Relaxed structures: amorphous Ge5Te77Se18

A learned potential made each cell by melting and quenching, and DFT then relaxed it at 0 K.

A cell of the glass, with its volume free (5 Ge, 18 Se and 77 Te atoms), relaxed in r2SCAN+rVV10:
100
Lattice="15.2404 0 0 0 15.2404 0 0 0 15.2404" pbc="T T T"
Te 12.346 1.392 0.175
Te 15.083 1.85 0.373
Se 8.958 1.945 0.458
Se 7.841 6.497 0.54
Se 11.189 8.633 0.472
Te 5.132 12.975 0.591
Te 3.011 7.734 0.922
Te 5.93 2.806 1.132
Te 3.181 3.432 1.248
Te 13.186 12.626 1.216
Te 13.26 4.888 1.448
Te 1.664 10.714 1.367
Te 9.408 4.859 1.807
Te 0.569 13.431 1.852
Ge 12.079 7.106 2.075
Te 0.592 5.467 2.518
Te 11.98 0.149 2.74
Te 5.035 6.852 2.738
Te 7.892 13.947 2.72
Se 13.612 8.776 2.843
Te 4.171 11.541 2.821
Te 9.534 11.835 3.406
Te 3.746 14.543 3.512
Se 10.383 6.462 3.627
Te 7.889 9.586 3.745
Te 10.086 1.905 3.752
Te 6.528 2.475 3.763
Te 3.292 2.143 4.161
Ge 14.964 7.332 4.168
Te 0.605 1.408 4.447
Te 7.221 5.105 4.627
Te 3.171 6.114 4.626
Te 14.433 11.814 4.576
Te 1.842 8.513 5.139
Te 6.735 14.323 5.289
Se 14.676 4.026 5.548
Te 13.251 14.23 5.631
Te 11.13 9.421 5.695
Te 10.924 3.422 5.948
Te 6.235 10.012 5.855
Te 2.782 13.402 5.975
Te 13.514 6.402 6.128
Se 10.075 11.632 6.525
Te 13.681 10.04 6.564
Se 5.74 5.191 6.698
Te 9.104 14.709 6.731
Te 1.357 0.348 6.983
Te 12.284 1.47 7.374
Te 9.167 7.124 7.488
Te 8.469 2.141 7.776
Te 14.666 3.065 7.94
Te 2.364 4.447 7.971
Te 3.641 1.971 8.125
Se 3.898 7.887 8.225
Te 7.661 9.28 8.16
Te 13.992 13.674 8.305
Te 5.412 14.401 8.41
Te 7.515 5.039 8.579
Te 1.705 11.22 8.572
Te 0.089 6.809 9.034
Te 10.403 11.192 9.12
Te 7.867 13.06 9.184
Te 4.163 10.174 9.395
Te 11.538 4.939 9.509
Te 6.415 1.42 9.717
Te 11.604 13.609 9.698
Te 4.278 6.039 10.054
Te 14.477 9.213 10.215
Te 1.674 13.664 10.198
Te 10.875 2.645 10.84
Te 9.737 6.654 10.805
Te 14.243 1.164 10.994
Te 4.211 13.159 11.283
Te 1.55 5.963 11.351
Se 7.117 12.025 11.519
Se 5.901 7.426 11.587
Te 1.613 1.124 11.883
Te 12.754 7.835 11.871
Se 9.529 0.033 12.316
Te 4.602 3.282 12.279
Te 7.342 3.695 12.311
Te 12.938 2.964 12.714
Te 4.554 9.368 12.746
Te 14.678 11.59 12.707
Se 8.656 9.135 12.997
Ge 7.907 13.676 13.044
Se 10.491 5.707 13.139
Se 14.612 6.613 13.203
Te 1.383 8.305 13.178
Te 10.435 11.101 13.417
Ge 8.087 1.506 13.613
Se 6.2 15.213 13.684
Te 12.824 13.436 13.837
Te 3.184 12.188 13.857
Te 3.729 5.076 14.239
Te 1.193 14.947 14.406
Ge 9.535 7.489 14.456
Te 14.615 9.865 14.888
Se 8.802 12.414 14.866
Se 5.137 8.889 15.178

A cell of the glass, with its volume free (5 Ge, 18 Se and 77 Te atoms), relaxed in r2SCAN+rVV10:
100
Lattice="15.1334 0 0 0 15.1334 0 0 0 15.1334" pbc="T T T"
Te 14.926 11.774 0.304
Te 5.767 10.448 0.414
Te 2.927 10.927 0.475
Te 7.903 0.856 0.874
Te 13.058 0.11 1.199
Te 4.89 2.134 1.163
Se 8.415 7.156 1.153
Te 13.812 6.714 1.412
Te 2.932 4.165 1.713
Te 9.979 12.318 1.761
Te 4.989 5.966 2.05
Te 3.067 13.742 1.958
Te 10.759 3.53 2.072
Te 8.002 3.272 2.267
Te 1.254 7.174 2.296
Te 7.435 13.933 2.748
Te 11.5 9.239 3.01
Te 14.401 12.133 2.968
Te 0.752 1.102 3.177
Te 6.241 10.947 3.344
Te 9.098 6.229 3.383
Te 13.911 2.957 3.628
Ge 1.747 12.388 3.787
Te 4.887 14.997 3.776
Te 12.908 7.009 4.116
Se 2.597 10.224 4.287
Te 11.091 0.618 4.447
Te 5.672 8.505 4.642
Te 0.189 9.021 4.558
Te 5.019 3.445 4.988
Te 0.24 5.058 5.026
Se 8.028 7.773 5.263
Te 10.408 10.072 5.414
Te 10.448 3.18 5.52
Ge 0.87 0.349 5.676
Te 9.227 14.196 5.752
Te 12.25 12.171 5.886
Se 1.964 13.39 5.92
Te 6.674 1.453 5.989
Te 6.359 12.343 6.107
Se 1.385 7.405 6.214
Te 5.427 5.496 6.758
Se 13.938 0.483 6.878
Se 2.131 1.856 7.032
Te 14.38 10.858 7.041
Te 3.892 9.665 7.251
Te 14.169 4.584 7.531
Te 10.678 6.131 7.519
Te 12.219 8.45 7.685
Te 5.166 14.833 7.698
Te 2.844 5.276 7.773
Te 9.404 2.404 7.878
Ge 0.001 2.177 8.039
Te 7.77 11.012 8.068
Te 10.476 13.446 8.211
Se 1.791 9.99 8.788
Te 8.36 6.797 8.905
Se 11.641 2.261 9.209
Te 5.781 9.234 9.203
Se 4.974 1.588 9.56
Te 1.994 12.404 9.622
Te 14.177 7.409 9.656
Te 3.046 6.989 10.045
Se 5.733 13.117 10.025
Se 8.932 14.648 10.018
Te 12.951 11.386 10.155
Se 15.116 1.899 10.413
Te 14.44 13.726 10.436
Te 1.983 3.641 10.701
Te 8.802 4.797 10.806
Te 9.215 9.74 10.81
Ge 10.684 0.853 10.862
Ge 4.878 15.009 11.19
Te 4.747 5.186 11.259
Te 13.123 5.139 11.409
Te 14.394 9.143 11.943
Te 10.685 6.515 12.011
Se 12.493 14.924 11.987
Se 3.277 9.094 12.149
Se 2.692 14.682 12.115
Te 5.886 11.602 12.369
Te 2.608 11.983 12.363
Te 8.817 11.947 12.537
Se 9.725 2.2 12.616
Se 6.578 0.348 12.765
Te 7.978 8.086 12.76
Te 12.051 12.013 12.914
Te 12.122 3.083 13.478
Te 2.31 3.622 13.454
Te 0.138 6.84 13.47
Te 11.855 9.325 13.794
Te 5.92 3.315 13.895
Te 5.461 6.031 14.412
Te 2.517 8.199 14.431
Te 6.119 13.486 14.441
Te 15.131 2.726 14.584
Te 15.106 14.625 14.653
Te 10.698 5.138 14.846
Te 9.073 9.83 14.89
Te 10.822 14.142 15.019

A cell of the glass, with its volume free (5 Ge, 18 Se and 77 Te atoms), relaxed in r2SCAN+rVV10:
100
Lattice="15.2119 0 0 0 15.2119 0 0 0 15.2119" pbc="T T T"
Te 14.57 2.058 0.095
Te 11.132 9.871 0.166
Te 9.124 2.166 0.286
Te 7.008 8.446 0.85
Te 12.634 6.049 0.971
Te 0.049 10.177 1.139
Te 8.859 4.758 1.174
Te 6.581 1.072 1.278
Te 0.746 13.347 1.555
Te 11.66 13.947 1.634
Se 15.182 3.924 1.789
Se 3.33 9.971 1.973
Te 6.574 12.584 1.978
Se 2.787 14.996 1.959
Se 2.283 3.401 2.097
Te 5.512 3.429 2.233
Te 11.559 1.797 2.261
Ge 5.615 10.149 2.311
Te 9.034 7.861 2.842
Te 11.217 4.52 3.029
Se 0.509 6.725 3.019
Se 4.522 6.393 3.231
Se 12.385 8.297 3.209
Ge 14.661 8.889 3.325
Te 2.058 1.431 3.754
Te 14.346 13.976 3.785
Te 9.373 11.384 3.998
Te 10.105 14.034 3.966
Te 4.927 13.667 4.059
Te 7.957 5.809 4.372
Ge 2.406 6.413 4.365
Te 13.302 2.906 4.518
Se 6.199 9.796 4.61
Te 2.271 11.666 4.856
Te 5.166 1.864 4.968
Ge 5.15 7.729 5.108
Te 11.801 10.584 5.153
Te 7.911 2.352 5.436
Se 1.129 13.894 5.486
Se 1.96 4.395 5.559
Te 0.026 10.106 5.578
Se 2.941 8.133 5.957
Te 6.549 12.713 6.178
Te 11.407 1.957 6.309
Se 6.914 6.876 6.479
Te 13.574 7.345 6.597
Te 12.05 13.015 6.629
Te 4.273 4.056 6.654
Te 10.986 6.685 7.138
Te 8.328 14.739 7.121
Te 14.365 1.554 7.802
Te 9.86 9.19 7.874
Te 7.283 3.476 8.002
Te 3.293 11.191 8.137
Te 4.372 13.788 8.232
Te 1.853 1.803 8.366
Te 3.598 6.615 8.776
Te 13.013 11.412 8.752
Te 9.453 12.607 8.807
Te 1.024 5.431 8.888
Te 10.682 3.073 9.045
Te 6.196 9.496 8.97
Te 0.02 13.08 9.013
Te 6.563 0.93 9.12
Te 14.829 7.797 9.069
Te 13.402 3.283 9.839
Te 8.375 7.892 9.952
Te 2.569 14.985 10.132
Te 11.178 6.188 10.455
Te 7.377 12.049 10.549
Te 4.128 10.357 10.708
Se 12.931 14.922 10.943
Se 4.905 2.465 10.973
Te 6.416 4.584 10.976
Se 0.672 11.768 11.083
Se 4.439 6.228 11.167
Te 1.228 3.834 11.588
Te 12.342 8.484 11.575
Te 9.552 2.833 11.78
Te 1.658 8.129 11.913
Te 11.916 12.728 11.881
Te 8.044 14.415 12.06
Se 14.87 0.366 12.158
Te 10.168 9.852 12.749
Te 10.054 5.319 12.935
Te 0.077 6.065 12.874
Ge 0.381 13.358 12.881
Te 5.364 14.146 12.957
Te 5.428 1.65 13.589
Se 5.267 9.154 13.76
Te 1.773 2.272 13.924
Te 12.462 4.068 14.18
Te 2.541 12.931 14.17
Te 13.466 12.637 14.252
Te 13.702 8.692 14.55
Te 9.538 13.83 14.514
Te 3.037 8.569 14.656
Te 5.601 4.821 14.844
Te 2.969 5.609 14.795
Te 8.369 11.307 15.002

A cell of the glass, with its volume free (5 Ge, 18 Se and 77 Te atoms), relaxed in r2SCAN+rVV10:
100
Lattice="15.146 0 0 0 15.146 0 0 0 15.146" pbc="T T T"
Te 5.944 7.134 0.103
Te 4.114 10.042 0.225
Te 13.976 2.618 0.298
Te 12.049 14.974 0.54
Te 0.53 4.842 0.605
Te 6.649 12.485 0.551
Te 11.493 5.011 1.001
Te 8.549 14.5 1.134
Te 9.637 7.126 1.311
Te 13.617 12.608 1.336
Se 1.102 0.086 1.531
Te 7.455 3.469 1.598
Te 6.221 0.99 1.722
Te 4.505 5.529 1.858
Te 11.023 9.397 2.012
Te 2.572 2.031 2.327
Te 0.426 10.376 2.329
Te 10.118 2.927 2.46
Te 2.258 7.069 2.522
Te 2.718 13.291 2.571
Se 14.582 8.15 2.815
Te 7.036 10.7 2.808
Te 13.37 2.598 3.013
Te 10.226 13.347 3.455
Te 4.386 10.817 3.689
Te 14.213 15.128 3.802
Te 6.471 7.241 4.403
Te 0.769 5.552 4.796
Te 10.65 9.191 4.815
Te 5.373 1.502 4.904
Te 12.256 6.955 4.965
Te 0.914 11.303 4.959
Te 1.898 2.409 5.053
Te 7.94 12.937 5.053
Te 8.078 1.944 5.233
Te 12.049 12.364 5.695
Te 2.492 14.896 5.829
Te 9.994 5.503 5.89
Se 4.905 5.841 5.853
Te 11.082 2.946 6.084
Te 2.054 7.674 6.159
Te 4.895 12.151 6.211
Se 7.325 8.814 6.291
Se 0.055 9.314 6.336
Te 12.951 14.979 6.293
Se 14.157 4.879 6.676
Te 8.607 14.946 6.928
Ge 6.775 4.676 7.041
Te 5.214 9.662 7.414
Te 5.217 2.382 7.619
Te 2.843 3.958 7.845
Te 9.987 12.01 7.771
Te 14.777 2.687 7.969
Te 10.1 7.531 8.416
Te 2.173 0.02 8.672
Te 12.036 2.636 8.678
Te 13.905 6.912 8.944
Te 0.446 13.006 8.941
Se 13.625 10.626 9.139
Te 2.391 10.984 9.051
Te 5.834 13.537 9.094
Se 6.501 5.927 9.207
Te 1.488 6.506 9.268
Se 8.3 2.532 9.369
Se 12.868 14.621 9.692
Te 7.641 11.34 9.882
Te 11.856 12.092 10.056
Te 10.606 5.574 10.334
Ge 8.105 4.693 10.382
Te 10.014 9.384 10.588
Se 9.476 14.561 10.61
Te 3.43 3.537 10.79
Te 4.001 12.416 10.853
Te 13.544 8.485 11.26
Ge 8.952 1.571 11.448
Se 1.365 4.985 11.394
Te 4.575 9.085 11.563
Te 1.584 1.025 11.807
Se 13.269 2.464 11.918
Ge 8.27 12.943 11.933
Ge 13.217 0.111 12.012
Te 1.855 9.524 12.093
Se 13.671 6.163 12.553
Te 5.104 6.584 12.588
Te 10.679 3.203 12.688
Te 9.378 7.671 12.714
Se 7.054 1.683 12.884
Te 7.777 4.288 13
Te 6.126 13.988 12.978
Se 0.013 14.32 12.953
Se 11.281 14.57 13.305
Te 9.934 11.718 13.569
Te 3.739 3.802 13.762
Te 7.928 9.804 13.86
Te 3.452 1.095 13.965
Te 13.811 11.221 14.104
Se 12.106 9.338 14.262
Te 2.024 8.33 14.626
Te 13.873 6.979 14.998
Te 2.697 12.399 15.037

A cell of the glass, with its volume free (5 Ge, 18 Se and 77 Te atoms), relaxed in r2SCAN+rVV10:
100
Lattice="15.2525 0 0 0 15.2525 0 0 0 15.2525" pbc="T T T"
Te 11.147 0.441 0.222
Ge 8.895 8.7 0.39
Te 1.291 10.27 0.554
Te 7.196 14.45 0.852
Ge 11.806 10.496 1.249
Se 10.187 12.254 1.298
Te 12.206 4.724 1.433
Te 4.637 6.472 1.373
Te 0.082 2.251 1.559
Se 10.908 8.341 1.62
Te 7.201 5.366 1.671
Te 0.866 6.38 1.813
Te 7.021 9.894 1.768
Te 3.778 15.018 1.822
Se 15.085 8.715 2.002
Te 1.029 14.882 2.039
Te 12.647 0.117 2.509
Te 9.286 2.602 2.49
Te 3.085 3.28 2.488
Se 2.392 11.707 2.535
Ge 11.613 13.013 3.048
Se 13.165 11.176 3.106
Te 13.123 6.155 3.633
Te 7.002 1.541 3.691
Te 3.622 8.409 3.79
Te 5.509 3.89 3.966
Te 9.08 10.447 4.493
Se 4.536 14.847 4.48
Te 1.764 10.441 4.664
Te 10.752 2.707 4.838
Se 9.133 6.578 4.91
Te 14.501 2.296 5.101
Ge 11.12 5.269 5.066
Te 0.701 5.692 5.111
Se 8.843 14.721 5.27
Te 10.392 12.671 5.514
Te 2.027 2.401 5.585
Te 14.092 14.869 5.711
Te 5.926 11.97 5.759
Te 4.901 7.342 5.95
Te 2.529 14.941 5.994
Te 13.757 11.187 6.643
Te 7.46 9.797 6.776
Se 7.688 3.694 6.924
Se 12.333 9.093 6.946
Te 3.496 11.666 7.029
Ge 9.021 5.686 7.129
Te 2.785 5.817 7.052
Se 11.366 5.355 7.454
Te 7.457 15.106 7.547
Te 14.721 4.805 7.589
Te 1.469 8.514 7.89
Te 12.727 15.198 8.149
Te 4.072 2.783 8.604
Te 6.013 5.023 8.553
Te 9.087 1.732 8.754
Se 8.065 6.954 8.799
Te 10.695 9.478 8.845
Te 0.215 10.987 8.796
Se 5.694 9.4 9.135
Te 14.708 7.079 9.311
Te 4.506 12.13 9.722
Te 10.56 12.655 9.749
Te 14.737 14.611 9.943
Te 5.619 0.943 10.029
Te 0.556 1.923 10.011
Te 13.29 3.173 9.985
Te 7.787 12.423 10.075
Te 4.245 6.808 10.362
Te 10.56 0.074 10.659
Te 3.443 14.554 10.685
Te 2.728 4.539 11.126
Te 12.456 9.35 11.059
Te 7.367 9.797 11.064
Te 2.711 9.915 11.229
Te 9.592 4.628 11.273
Te 13.291 5.329 11.655
Te 6.984 4.13 12.123
Te 1.254 12.067 12.151
Te 6.121 6.703 12.565
Te 10.693 7.936 12.581
Te 0.672 8.419 12.567
Te 8.724 1.033 13.08
Te 10.692 3.077 13.342
Te 5.191 11.485 13.25
Te 1.934 6.122 13.432
Te 12.76 14.576 13.444
Te 7.402 13.337 13.538
Se 1.3 0.341 13.567
Se 9.403 9.965 13.664
Te 3.802 0.994 14.015
Te 0.124 2.548 13.975
Se 12.966 10.565 14.433
Te 2.966 12.692 14.406
Se 8.333 6.528 14.835
Te 14.388 5.543 14.93
Te 14.182 12.761 14.899
Te 3.787 3.592 14.998
Se 7.156 1.59 15.187
Te 5.152 8.888 15.244

A cell of the glass, with its volume free (5 Ge, 18 Se and 77 Te atoms), relaxed in r2SCAN+rVV10:
100
Lattice="15.22 0 0 0 15.22 0 0 0 15.22" pbc="T T T"
Te 6.749 13.092 0.142
Te 12.372 7.994 0.152
Te 14.715 4.616 0.27
Te 15.165 8.02 0.426
Te 8.405 3.229 0.722
Se 15.046 10.532 1.017
Te 4.076 10.109 1.445
Se 13.94 13.69 1.36
Te 11.724 5.739 1.632
Te 9.772 13.962 1.679
Te 5.839 1.233 1.805
Te 12.475 2.108 1.798
Te 2.769 13.873 2.081
Te 6.162 7.428 2.334
Te 4.722 4.871 2.353
Ge 12.136 14.768 2.444
Te 2.998 1.383 2.51
Te 2.456 6.541 2.737
Te 5.876 11.604 2.927
Te 10.086 2.946 2.961
Te 0.494 4.672 3.13
Te 7.954 9.782 3.309
Te 1.827 10.115 3.351
Ge 0.207 13.624 3.371
Te 11.811 10.64 3.737
Se 7.877 6.136 3.76
Te 0.171 1.092 3.854
Te 13.156 6.699 3.874
Se 8.552 14.161 4.115
Te 6.73 1.804 4.486
Te 11.022 8.268 4.84
Se 12.466 14.682 4.822
Te 14.324 11.027 4.955
Te 4.643 3.52 5.108
Te 4.472 14.591 5.312
Se 2.981 9.644 5.635
Ge 10.347 13.946 5.607
Te 6.633 6.624 5.921
Te 2.654 7.013 6.092
Te 7.42 9.294 6.2
Te 12.465 4.263 6.377
Te 1.029 3.89 6.542
Te 15.025 6.926 6.492
Te 0.756 0.757 6.577
Te 9.809 4.986 6.56
Se 0.723 13.351 6.719
Se 10.324 11.834 6.775
Te 3.194 12.633 6.753
Te 14.267 9.519 7.261
Te 4.057 1.351 7.449
Se 9.955 0.129 7.52
Se 6.755 13.124 7.532
Te 13.016 2.247 8.302
Ge 9.065 13.261 8.259
Te 6.683 1.041 8.366
Se 2.59 7.324 8.706
Se 6.358 8.521 8.774
Se 4.546 10.034 8.832
Te 11.096 8.383 8.872
Te 7.082 3.688 9.114
Te 9.409 6.218 9.068
Te 0.784 3.431 9.245
Te 4.694 5.97 9.215
Te 12.908 13.164 9.229
Ge 5.995 11.833 9.418
Te 13.403 6.986 9.559
Te 3.556 3.389 9.857
Te 1.451 0.013 10.091
Se 11.386 3.181 10.098
Se 7.956 10.705 10.169
Te 9.052 12.972 10.813
Te 13.404 10.978 10.921
Te 13.713 15.199 10.851
Te 2.299 12.702 11.101
Te 10.889 0.98 11.335
Se 1.1 8.493 11.423
Te 4.986 13.258 11.372
Te 7.974 3.625 11.741
Te 10.768 9.724 11.88
Te 12.661 7.117 12.363
Te 1.76 1.802 12.471
Te 14.205 4.816 12.535
Te 1.839 6.033 12.505
Se 8.484 8.162 12.452
Te 4.893 9.251 12.579
Te 1.904 10.057 13.173
Te 5.828 3.741 13.458
Te 14.428 11.331 13.641
Te 7.758 15.081 13.553
Te 5.196 1.03 13.868
Te 11.78 1.65 14.034
Se 0.596 0.155 14.083
Te 10.164 4.497 14.148
Te 3.938 7.235 14.117
Te 7.42 10.661 14.069
Te 10.891 13.954 14.097
Te 10.308 11.068 14.413
Te 2.38 13.61 14.486
Te 8.744 6.959 14.643
Te 2.142 4.004 14.667
